Relaxed surfaces of Ta9W12SnBi (P4/nmm)

Miller indices refer to the conventional cell with roughly a = 4.6 Å, c = 39.2 Å. A slab's termination, or an adsorbate's site, needn't be the most stable one. Unless it was free, the lattice is the bulk crystal's, which may come from another functional.

A (001) slab (2 Bi, 2 Sn, 18 Ta and 24 W atoms), relaxed in r2SCAN:
46
Lattice="4.561 0 0 0 4.561 0 0 0 51.1413" pbc="T T F"
Bi 0 2.281 7.319
Sn 2.281 0 7.733
Ta 0 0 9.582
Ta 2.281 2.281 9.582
W 2.281 0 11.087
W 0 2.281 11.11
Ta 0 0 12.709
Ta 2.281 2.281 12.709
W 2.281 0 14.379
W 0 2.281 14.381
W 0 0 15.881
W 2.281 2.281 15.881
Ta 0 2.281 17.549
Ta 2.281 0 17.55
W 0 0 19.15
W 2.281 2.281 19.15
Ta 2.281 0 20.749
Ta 0 2.281 20.749
W 0 0 22.414
W 2.281 2.281 22.414
W 2.281 0 23.929
W 0 2.281 23.929
Ta 0 0 25.571
Ta 2.281 2.281 25.571
W 2.281 0 27.213
W 0 2.281 27.213
W 0 0 28.727
W 2.281 2.281 28.727
Ta 2.281 0 30.393
Ta 0 2.281 30.392
W 0 0 31.991
W 2.281 2.281 31.991
Ta 2.281 0 33.593
Ta 0 2.281 33.591
W 0 0 35.26
W 2.281 2.281 35.26
W 2.281 0 36.761
W 0 2.281 36.762
Ta 0 0 38.433
Ta 2.281 2.281 38.433
W 2.281 0 40.031
W 0 2.281 40.054
Ta 0 0 41.56
Ta 2.281 2.281 41.56
Sn 0 2.281 43.408
Bi 2.281 0 43.822

A (101) slab (6 Bi, 6 Sn, 54 Ta and 72 W atoms), relaxed in r2SCAN with the first 70 atoms held:
138
Lattice="4.561 0 0 0 39.5292 0 0 0 30.3394" pbc="T T F"
Ta 0 38.477 11.772
W 2.281 0.579 11.961
Sn 0 20.51 11.981
W 0 2.084 12.136
Ta 2.281 22.334 12.192
Ta 2.281 3.737 12.328
W 0 23.836 12.367
W 0 5.325 12.513
Ta 2.281 25.445 12.554
Ta 2.281 6.915 12.697
W 0 27.097 12.746
W 0 8.57 12.89
W 2.281 28.591 12.919
W 2.281 10.064 13.063
Ta 0 30.246 13.112
Ta 0 11.716 13.255
W 2.281 31.836 13.296
W 2.281 13.325 13.442
Ta 0 33.424 13.481
Ta 0 14.827 13.616
W 2.281 35.077 13.673
Sn 2.281 16.651 13.828
W 0 36.582 13.848
Ta 2.281 38.213 14.037
W 0 0.316 14.227
Bi 2.281 19.951 14.211
W 2.281 1.82 14.401
Ta 0 22.071 14.458
Ta 0 3.474 14.593
W 2.281 23.584 14.633
W 2.281 5.062 14.778
Ta 0 25.182 14.819
Ta 0 6.652 14.963
W 2.281 26.836 15.011
W 2.281 8.307 15.155
W 0 28.327 15.185
W 0 9.799 15.328
Ta 2.281 29.982 15.377
Ta 2.281 11.453 15.52
W 0 31.573 15.562
W 0 13.051 15.706
Ta 2.281 33.161 15.746
Ta 2.281 14.564 15.882
W 0 34.814 15.938
Bi 0 16.684 16.128
W 2.281 36.319 16.113
Ta 0 37.95 16.302
W 2.281 0.053 16.492
Sn 0 19.983 16.511
W 0 1.557 16.667
Ta 2.281 21.808 16.723
Ta 2.281 3.211 16.859
W 0 23.31 16.898
W 0 4.798 17.043
Ta 2.281 24.918 17.084
Ta 2.281 6.389 17.228
W 0 26.571 17.276
W 0 8.044 17.42
W 2.281 28.064 17.45
W 2.281 9.538 17.594
Ta 0 29.72 17.642
Ta 0 11.19 17.786
W 2.281 31.31 17.827
W 2.281 12.799 17.972
Ta 0 32.898 18.011
Ta 0 14.301 18.147
W 2.281 34.551 18.203
Sn 2.281 16.125 18.359
W 0 36.056 18.378
Ta 2.281 37.687 18.568
Sn 0 22.386 6.231
Ta 2.281 23.305 7.543
W 0 24.735 7.843
Ta 2.281 26.212 8.082
W 0 27.819 8.341
W 2.281 29.229 8.512
Ta 0 30.872 8.635
W 2.281 32.433 8.81
Ta 0 33.998 9.001
Bi 2.281 20.94 9.295
W 2.281 35.642 9.26
W 0 37.099 9.423
Ta 2.281 38.746 9.562
Ta 0 22.73 9.724
W 0 0.856 9.801
W 2.281 2.316 9.981
Ta 0 3.994 10.12
W 2.281 24.223 10.065
W 2.281 5.579 10.294
Ta 0 25.807 10.317
Ta 0 7.151 10.486
Bi 0 16.388 10.542
W 2.281 27.434 10.511
W 2.281 8.828 10.731
W 0 28.937 10.687
W 0 10.264 10.892
Ta 2.281 30.57 10.864
Ta 2.281 11.938 11.048
W 0 32.142 11.03
W 0 13.478 11.187
Ta 2.281 33.717 11.223
Ta 2.281 14.98 11.414
W 0 35.351 11.417
W 2.281 36.865 11.597
W 0 39.299 18.743
W 2.281 1.284 18.922
Ta 0 21.655 18.926
Ta 0 2.918 19.116
W 2.281 23.156 19.153
W 2.281 4.493 19.309
Ta 0 24.697 19.292
W 2.281 26.371 19.448
Ta 0 6.064 19.475
W 0 27.807 19.608
W 2.281 7.698 19.652
W 0 9.201 19.829
Bi 2.281 20.247 19.797
Ta 2.281 29.484 19.853
Ta 2.281 10.828 20.022
W 0 31.056 20.045
Ta 2.281 32.64 20.22
W 0 12.412 20.275
W 0 34.319 20.359
W 2.281 35.779 20.538
Ta 2.281 13.905 20.615
Ta 0 37.418 20.777
W 2.281 39.065 20.917
Bi 0 15.695 21.044
W 0 0.993 21.079
Ta 2.281 2.637 21.338
W 0 4.202 21.529
Ta 2.281 5.763 21.705
W 0 7.405 21.827
W 2.281 8.816 21.999
Ta 0 10.423 22.258
W 2.281 11.9 22.496
Ta 0 13.33 22.796
Sn 2.281 14.249 24.108

A (101) slab (10 Bi, 10 Sn, 90 Ta and 120 W atoms), relaxed in r2SCAN with the first 70 atoms held:
230
Lattice="4.561 0 0 0 39.5292 0 0 0 39.4005" pbc="T T F"
Ta 0 37.95 16.302
W 2.281 0.053 16.492
Sn 0 19.983 16.511
W 0 1.557 16.667
Ta 2.281 21.808 16.723
Ta 2.281 3.211 16.859
W 0 23.31 16.898
W 0 4.798 17.043
Ta 2.281 24.918 17.084
Ta 2.281 6.389 17.228
W 0 26.571 17.276
W 0 8.044 17.42
W 2.281 28.064 17.45
W 2.281 9.538 17.594
Ta 0 29.72 17.642
Ta 0 11.19 17.786
W 2.281 31.31 17.827
W 2.281 12.799 17.972
Ta 0 32.898 18.011
Ta 0 14.301 18.147
W 2.281 34.551 18.203
Sn 2.281 16.125 18.359
W 0 36.056 18.378
Ta 2.281 37.687 18.568
Bi 2.281 19.424 18.742
W 0 39.319 18.757
W 2.281 1.294 18.932
Ta 0 21.545 18.988
Ta 0 2.947 19.124
W 2.281 23.057 19.164
W 2.281 4.535 19.308
Ta 0 24.655 19.35
Ta 0 6.126 19.493
W 2.281 26.309 19.542
W 2.281 7.781 19.685
W 0 27.801 19.715
W 0 9.273 19.859
Ta 2.281 29.456 19.907
Ta 2.281 10.927 20.051
W 0 31.047 20.092
W 0 12.525 20.236
Ta 2.281 32.635 20.277
Ta 2.281 14.038 20.412
W 0 34.288 20.469
W 2.281 35.792 20.643
Bi 0 16.158 20.658
Ta 0 37.424 20.833
Sn 0 19.457 21.042
W 2.281 39.056 21.022
W 0 1.031 21.197
Ta 2.281 21.281 21.254
Ta 2.281 2.684 21.389
W 0 22.783 21.428
W 0 4.272 21.574
Ta 2.281 24.392 21.615
Ta 2.281 5.863 21.758
W 0 26.044 21.807
W 0 7.518 21.951
W 2.281 27.538 21.98
W 2.281 9.011 22.124
Ta 0 29.193 22.173
Ta 0 10.664 22.316
W 2.281 30.784 22.357
W 2.281 12.272 22.503
Ta 0 32.372 22.542
Ta 0 13.774 22.677
W 2.281 34.025 22.734
Sn 2.281 15.599 22.889
W 0 35.529 22.909
Ta 2.281 37.161 23.098
Sn 0 22.636 6.044
Ta 2.281 23.504 7.39
W 0 24.918 7.754
Ta 2.281 26.373 8.054
W 0 27.941 8.361
W 2.281 29.342 8.552
Ta 0 30.952 8.678
W 2.281 32.494 8.852
Bi 2.281 21.062 9.005
Ta 0 34.051 9.034
W 2.281 35.67 9.292
Ta 0 22.865 9.524
W 0 37.124 9.455
Ta 2.281 38.749 9.585
W 0 0.837 9.825
W 2.281 2.29 9.997
W 2.281 24.336 9.968
Ta 0 3.939 10.118
Bi 0 16.009 10.102
W 2.281 5.507 10.294
Ta 0 25.901 10.289
Ta 0 7.057 10.488
W 2.281 27.512 10.537
W 2.281 8.682 10.741
W 0 29.009 10.734
W 0 10.099 10.895
Ta 2.281 30.63 10.923
Ta 2.281 11.72 11.001
W 0 13.231 11.053
Ta 2.281 14.706 11.136
W 0 32.195 11.08
Ta 2.281 33.76 11.269
W 0 35.38 11.458
W 2.281 36.886 11.634
Sn 0 20.752 11.675
Ta 0 38.49 11.817
W 2.281 0.564 11.999
Ta 2.281 22.408 11.98
W 0 2.075 12.167
Ta 2.281 3.701 12.349
W 0 23.88 12.254
W 0 5.271 12.525
Ta 2.281 25.488 12.533
Ta 2.281 6.837 12.728
W 0 27.145 12.772
W 0 8.464 12.925
W 2.281 28.646 12.97
W 2.281 9.968 13.098
Ta 0 30.301 13.173
Ta 0 11.594 13.255
W 2.281 13.199 13.349
Ta 0 14.739 13.312
W 2.281 31.885 13.343
Sn 2.281 16.52 13.371
Ta 0 33.46 13.529
W 2.281 35.101 13.717
W 0 36.601 13.885
Bi 2.281 20.024 14.035
Ta 2.281 38.221 14.075
W 0 0.314 14.253
W 2.281 1.816 14.425
Ta 0 22.089 14.39
Ta 0 3.459 14.615
W 2.281 23.572 14.574
W 2.281 5.038 14.792
Ta 0 25.173 14.798
Ta 0 6.618 14.991
W 2.281 26.834 15.016
W 2.281 8.275 15.179
W 0 28.333 15.203
W 0 9.777 15.347
Ta 2.281 29.995 15.403
Ta 2.281 11.445 15.525
W 0 13.064 15.649
W 0 31.588 15.587
Ta 2.281 14.576 15.785
Ta 2.281 33.176 15.771
Bi 0 16.606 15.866
W 0 34.824 15.96
W 2.281 36.328 16.133
W 0 38.783 23.268
W 2.281 0.758 23.441
Bi 2.281 18.976 23.534
Ta 0 2.406 23.629
Ta 0 21.006 23.616
W 2.281 3.994 23.814
W 2.281 22.518 23.752
Ta 0 24.137 23.875
Ta 0 5.587 23.997
W 2.281 25.805 24.054
W 2.281 7.249 24.198
W 0 27.307 24.221
W 0 8.748 24.384
Ta 2.281 28.964 24.41
Ta 2.281 10.409 24.602
W 0 30.544 24.609
W 0 12.011 24.826
Ta 2.281 32.123 24.785
Ta 2.281 13.493 25.011
W 0 33.766 24.975
W 2.281 35.268 25.148
Ta 0 36.89 25.325
Bi 0 15.558 25.366
W 2.281 38.511 25.516
W 0 0.481 25.684
Ta 2.281 2.122 25.872
Sn 0 19.063 26.03
W 0 3.697 26.057
Ta 2.281 20.843 26.088
W 0 22.383 26.051
Ta 2.281 23.989 26.146
Ta 2.281 5.281 26.227
W 0 25.615 26.302
W 0 6.936 26.43
W 2.281 27.118 26.475
W 2.281 8.438 26.628
Ta 0 28.745 26.673
Ta 0 10.094 26.868
W 2.281 30.311 26.875
W 2.281 11.702 27.147
Ta 0 31.882 27.052
W 2.281 33.507 27.234
Ta 0 13.174 27.42
W 0 35.018 27.402
Ta 2.281 36.621 27.584
Sn 2.281 14.83 27.725
W 0 38.225 27.766
W 2.281 0.202 27.943
Ta 0 1.822 28.131
W 2.281 3.387 28.32
Ta 0 20.876 28.264
W 2.281 22.351 28.347
Ta 0 23.862 28.399
Ta 0 4.952 28.478
W 2.281 25.483 28.505
W 2.281 6.573 28.667
W 0 26.901 28.659
W 0 8.07 28.863
Ta 2.281 28.525 28.913
Ta 2.281 9.681 29.111
W 0 30.076 29.106
Bi 2.281 19.573 29.298
Ta 2.281 31.643 29.283
W 0 11.246 29.433
W 0 33.292 29.403
W 2.281 34.745 29.576
Ta 0 36.362 29.816
Ta 2.281 12.718 29.876
W 2.281 37.987 29.946
W 0 39.442 30.108
Ta 2.281 1.532 30.367
Bi 0 14.52 30.396
W 0 3.088 30.548
Ta 2.281 4.63 30.722
W 0 6.24 30.849
W 2.281 7.641 31.039
Ta 0 9.209 31.346
W 2.281 10.664 31.647
Ta 0 12.078 32.011
Sn 2.281 12.946 33.357

A (201) slab (10 Bi, 10 Sn, 90 Ta and 120 W atoms), relaxed in r2SCAN with the first 100 atoms held:
230
Lattice="4.561 0 0 0 78.6626 0 0 0 28.3848" pbc="T T F"
Ta 0 15.695 11.704
Ta 2.281 55.026 11.704
Sn 2.281 17.528 11.811
Bi 0 57.157 11.828
Bi 2.281 20.844 12.003
Sn 0 60.473 12.021
Ta 0 22.975 12.127
Ta 2.281 62.307 12.127
W 2.281 24.496 12.215
W 0 63.816 12.215
Ta 0 26.102 12.309
Ta 2.281 65.433 12.309
W 2.281 27.764 12.405
W 0 67.093 12.405
W 0 29.263 12.492
W 2.281 68.595 12.492
Ta 2.281 30.927 12.589
Ta 0 70.258 12.589
W 0 32.525 12.682
W 2.281 71.857 12.682
Ta 2.281 34.121 12.774
Ta 0 73.452 12.774
W 0 35.783 12.871
W 2.281 75.114 12.871
W 2.281 37.295 12.959
W 0 76.626 12.959
W 0 1.243 13.149
Ta 0 38.935 13.054
W 2.281 40.574 13.149
Ta 2.281 78.266 13.054
W 2.281 2.755 13.237
W 0 42.086 13.237
Ta 0 4.417 13.334
Ta 2.281 43.748 13.334
W 2.281 6.013 13.426
W 0 45.344 13.426
Ta 0 7.611 13.519
Ta 2.281 46.942 13.519
W 2.281 9.275 13.616
W 0 48.606 13.616
W 0 10.774 13.703
W 2.281 50.107 13.703
Ta 2.281 12.436 13.799
Ta 0 51.768 13.799
W 0 14.042 13.893
W 2.281 53.384 13.893
Ta 2.281 15.563 13.981
Ta 0 54.894 13.981
Bi 0 17.693 14.105
Sn 2.281 56.727 14.087
Sn 0 21.01 14.297
Bi 2.281 60.044 14.28
Ta 2.281 22.843 14.404
Ta 0 62.174 14.404
W 0 24.353 14.491
W 2.281 63.695 14.492
Ta 2.281 25.969 14.585
Ta 0 65.301 14.585
W 0 27.63 14.682
W 2.281 66.963 14.682
W 2.281 29.131 14.769
W 0 68.462 14.769
Ta 0 30.795 14.866
Ta 2.281 70.126 14.866
W 2.281 32.393 14.958
W 0 71.724 14.958
Ta 0 33.989 15.051
W 2.281 35.651 15.148
Ta 2.281 73.32 15.051
W 0 74.982 15.148
W 0 37.163 15.235
W 2.281 76.494 15.235
Ta 2.281 38.802 15.331
Ta 0 78.134 15.331
W 2.281 1.111 15.426
W 0 40.442 15.426
W 0 2.623 15.514
W 2.281 41.954 15.514
Ta 2.281 4.285 15.61
Ta 0 43.616 15.61
W 0 5.88 15.703
W 2.281 45.212 15.703
Ta 2.281 7.479 15.796
Ta 0 46.81 15.796
W 0 9.142 15.892
W 2.281 48.474 15.892
W 2.281 10.644 15.98
W 0 49.973 15.98
Ta 0 12.304 16.076
Ta 2.281 51.635 16.076
W 2.281 13.921 16.17
W 0 53.241 16.169
Ta 0 15.43 16.258
Ta 2.281 54.762 16.258
Sn 2.281 17.264 16.364
Bi 0 56.893 16.381
Bi 2.281 20.58 16.557
Sn 0 60.209 16.574
Ta 0 22.711 16.68
Ta 2.281 62.042 16.68
Bi 2.281 22.512 6.237
Ta 0 23.594 7.493
W 2.281 25.063 7.652
Ta 0 26.566 7.819
W 2.281 28.201 7.971
W 0 29.628 8.056
Ta 2.281 31.287 8.085
W 0 32.856 8.168
Ta 2.281 34.434 8.271
W 0 36.092 8.435
W 2.281 37.556 8.515
Ta 0 39.205 8.561
W 2.281 40.849 8.708
Sn 2.281 56.305 8.665
W 0 42.313 8.797
Ta 2.281 43.986 8.826
Bi 2.281 61.337 8.806
W 0 45.569 8.913
Ta 2.281 47.146 9.009
W 0 48.82 9.173
W 2.281 50.252 9.262
Ta 0 51.938 9.326
W 2.281 53.479 9.414
Sn 0 21.536 9.496
Ta 0 55.004 9.613
Ta 2.281 23.207 9.68
W 0 24.727 9.912
Ta 0 62.536 9.929
W 2.281 64.054 9.98
Ta 2.281 26.333 10.062
Ta 0 65.597 10.098
W 0 27.964 10.157
W 2.281 29.476 10.242
W 2.281 67.27 10.239
Ta 0 31.118 10.325
W 0 68.72 10.325
W 2.281 32.697 10.402
Ta 2.281 70.408 10.373
Ta 0 34.28 10.502
W 0 71.989 10.458
W 2.281 35.925 10.604
Ta 2.281 73.589 10.557
W 0 37.447 10.698
W 0 75.259 10.71
Ta 2.281 39.072 10.789
W 2.281 76.736 10.793
Ta 0 78.397 10.832
W 0 40.696 10.887
W 2.281 1.387 10.986
W 2.281 42.22 10.97
W 0 2.865 11.075
Ta 2.281 4.545 11.114
Ta 0 43.868 11.058
W 2.281 45.457 11.142
W 0 6.15 11.209
Ta 0 47.04 11.243
Ta 2.281 7.733 11.3
W 2.281 48.687 11.353
W 0 50.194 11.443
W 0 9.419 11.454
W 2.281 10.878 11.531
Ta 2.281 51.833 11.549
Ta 0 12.587 11.579
W 2.281 14.157 11.683
W 0 53.407 11.66
W 2.281 24.33 16.725
W 0 63.58 16.702
Ta 0 25.904 16.836
Ta 2.281 65.15 16.806
W 2.281 27.543 16.942
W 0 66.859 16.854
W 2.281 68.318 16.93
W 0 29.05 17.032
Ta 2.281 30.697 17.141
Ta 0 70.004 17.085
W 0 32.28 17.243
W 2.281 71.587 17.176
Ta 2.281 33.869 17.326
Ta 0 73.192 17.27
W 2.281 74.872 17.31
W 0 35.517 17.415
W 0 76.35 17.398
W 2.281 37.041 17.498
W 0 1.001 17.592
Ta 0 38.665 17.596
Ta 2.281 78.002 17.553
W 2.281 2.478 17.675
W 2.281 40.29 17.687
Ta 0 4.148 17.828
W 0 41.812 17.78
W 2.281 5.748 17.926
Ta 2.281 43.457 17.883
Ta 0 7.329 18.012
W 0 45.04 17.983
W 2.281 9.017 18.06
W 0 10.467 18.146
Ta 2.281 46.619 18.06
W 0 48.261 18.142
W 2.281 49.773 18.228
Ta 2.281 12.14 18.287
Ta 0 51.404 18.323
W 0 13.683 18.404
Ta 2.281 15.201 18.455
W 2.281 53.01 18.473
Ta 0 54.53 18.705
Ta 2.281 22.733 18.772
Sn 2.281 56.201 18.889
W 0 24.258 18.97
Ta 2.281 25.799 19.059
W 0 27.485 19.123
W 2.281 28.917 19.211
Ta 0 30.591 19.376
W 2.281 32.168 19.472
Bi 0 16.4 19.579
Ta 0 33.751 19.558
W 2.281 35.424 19.587
Sn 0 21.432 19.72
W 0 36.888 19.677
Ta 2.281 38.532 19.824
W 0 40.181 19.87
W 2.281 41.645 19.95
Ta 0 43.303 20.114
W 2.281 44.881 20.217
Ta 0 46.45 20.3
W 2.281 48.109 20.329
W 0 49.536 20.414
Ta 2.281 51.171 20.566
W 0 52.674 20.733
Ta 2.281 54.143 20.891
Bi 0 55.225 22.147

A (112) slab (8 Bi, 8 Sn, 72 Ta and 96 W atoms), relaxed in r2SCAN with the first 68 atoms held:
184
Lattice="6.4503 0 0 0 39.7914 0 0 0 27.6716" pbc="T T F"
W 1.613 23.679 11.49
W 4.838 23.69 11.491
Ta 0 14.729 11.654
Ta 3.225 14.729 11.654
W 0 35.108 11.733
W 3.225 35.108 11.733
Ta 1.613 6.608 11.954
Ta 4.838 6.608 11.954
W 1.613 26.918 12.022
W 4.838 26.92 12.022
Ta 0 38.223 12.245
Ta 3.225 38.223 12.245
W 1.613 9.736 12.467
W 4.838 9.735 12.467
Ta 1.613 30.046 12.536
Ta 4.838 30.046 12.536
W 0 1.547 12.756
W 3.225 1.547 12.756
Ta 0 21.925 12.836
Ta 3.225 21.925 12.836
W 1.613 12.976 13
W 4.838 12.965 12.998
Ta 1.613 33.204 13.054
Ta 4.838 33.204 13.054
W 0 4.767 13.285
W 3.225 4.767 13.285
Ta 0 25.016 13.343
Ta 3.225 25.016 13.343
Sn 1.613 16.28 13.542
Bi 4.838 16.574 13.591
W 1.613 36.341 13.57
W 4.838 36.341 13.57
W 0 7.991 13.815
W 3.225 7.991 13.815
W 0 28.141 13.857
W 3.225 28.141 13.857
Bi 1.613 19.558 14.081
Sn 4.838 19.852 14.129
W 1.613 39.583 14.102
W 4.838 39.582 14.102
Ta 0 11.116 14.328
Ta 3.225 11.116 14.328
W 0 31.365 14.386
W 3.225 31.365 14.386
Ta 1.613 2.928 14.617
Ta 4.838 2.928 14.617
W 1.613 23.167 14.674
W 4.838 23.156 14.672
Ta 0 14.206 14.836
Ta 3.225 14.206 14.836
W 0 34.585 14.915
W 3.225 34.585 14.915
Ta 1.613 6.086 15.136
Ta 4.838 6.085 15.136
W 1.613 26.397 15.204
W 4.838 26.396 15.204
Ta 0 37.7 15.427
Ta 3.225 37.7 15.427
W 1.613 9.212 15.65
W 4.838 9.213 15.65
Ta 1.613 29.523 15.718
Ta 4.838 29.524 15.718
W 0 1.024 15.939
W 3.225 1.024 15.939
Ta 0 21.403 16.018
Ta 3.225 21.403 16.018
W 1.613 12.442 16.18
W 4.838 12.453 16.182
Bi 1.613 21.968 6.787
Sn 4.838 22.137 6.767
W 3.239 9.175 7.671
W 6.436 9.175 7.671
Ta 0.002 11.9 7.885
Ta 3.223 11.9 7.885
W 4.838 0.81 7.981
W 1.613 0.874 7.99
Ta 3.255 14.555 8.097
Ta 6.42 14.555 8.097
W 3.321 32.545 8.176
W 6.354 32.545 8.176
Ta 1.613 3.883 8.42
Ta 4.838 3.94 8.429
W 1.613 24.299 8.417
W 4.838 24.36 8.456
Ta 1.613 7.172 8.735
Ta 4.838 7.178 8.743
W 0.282 35.615 8.705
W 2.943 35.615 8.705
Ta 3.242 38.729 9.034
Ta 6.433 38.729 9.034
W 1.613 27.464 9.092
W 4.838 27.649 9.08
Ta 1.613 30.693 9.212
Ta 4.838 30.649 9.273
W 1.613 10.225 9.386
W 4.838 10.225 9.389
Ta 3.236 22.555 9.354
Ta 6.439 22.555 9.354
W 3.233 2.055 9.628
W 6.442 2.055 9.628
Sn 4.838 16.383 9.722
Bi 1.613 16.557 9.687
W 1.613 13.346 9.751
W 4.838 13.326 9.771
Ta 1.613 33.706 9.937
Ta 4.838 33.756 9.902
W 0.002 5.306 10.015
W 3.223 5.306 10.015
Ta 3.229 25.6 10.188
Ta 6.447 25.6 10.188
W 4.838 36.878 10.345
W 1.613 36.904 10.436
W 0.002 8.471 10.661
W 3.224 8.471 10.661
Bi 4.838 20.243 10.681
W 0.017 28.731 10.666
W 3.208 28.731 10.666
Sn 1.613 20.598 10.769
W 1.613 0.304 10.951
W 4.838 0.3 10.956
Ta 0.003 11.608 11.199
Ta 3.222 11.608 11.199
W 3.232 31.879 11.173
W 6.443 31.879 11.173
Ta 1.613 3.459 11.462
Ta 4.838 3.464 11.463
Ta 1.613 32.667 16.209
Ta 4.838 32.673 16.21
W 0.007 4.252 16.498
W 3.218 4.252 16.498
Ta 3.228 24.524 16.473
Ta 6.447 24.524 16.473
W 1.613 35.832 16.715
W 4.838 35.827 16.72
Sn 4.838 15.534 16.903
W 3.242 7.401 17.005
W 6.433 7.401 17.005
Bi 1.613 15.889 16.991
W 3.227 27.66 17.011
W 6.449 27.66 17.011
W 4.838 39.019 17.236
W 1.613 39.046 17.326
Ta 0.003 10.532 17.484
Ta 3.222 10.532 17.484
Ta 4.838 2.426 17.735
W 3.227 30.826 17.657
W 6.449 30.826 17.657
Ta 1.613 2.375 17.77
Sn 1.613 19.749 17.949
W 1.613 22.806 17.9
W 4.838 22.786 17.92
Bi 4.838 19.575 17.985
W 0.008 34.077 18.043
W 3.217 34.077 18.043
Ta 0.011 13.577 18.317
Ta 3.214 13.577 18.317
W 1.613 25.906 18.282
W 4.838 25.907 18.285
Ta 1.613 5.483 18.399
Ta 4.838 5.438 18.46
W 1.613 8.483 18.591
W 4.838 8.668 18.58
Ta 0.017 37.194 18.638
Ta 3.208 37.194 18.638
Ta 1.613 28.954 18.929
Ta 4.838 28.959 18.937
W 3.507 0.517 18.966
W 6.168 0.517 18.966
W 1.613 11.772 19.216
Ta 1.613 32.192 19.242
W 4.838 11.833 19.255
Ta 4.838 32.249 19.252
W 0.096 3.587 19.496
W 3.129 3.587 19.496
Ta 0.03 21.577 19.575
Ta 3.195 21.577 19.575
W 1.613 35.322 19.691
W 4.838 35.258 19.682
Ta 3.227 24.232 19.786
Ta 6.449 24.232 19.786
W 0.014 26.956 20.001
W 3.211 26.956 20.001
Sn 1.613 13.995 20.905
Bi 4.838 14.164 20.885
